Relaxed crystal structures

CdZn2S3 (Cmc21), relaxed in HSE06:
{"group": "Cmc2_1", "cell": {"a": 11.832, "b": 6.834, "c": 6.425}, "sites": [["Zn", "8b", 0.1696, 0.3363, 0], ["Cd", "4a", 0, 0.1731, 0.4988], ["S", "8b", 0.177, 0.3434, 0.3669], ["S", "4a", 0, 0.1864, 0.895]]}
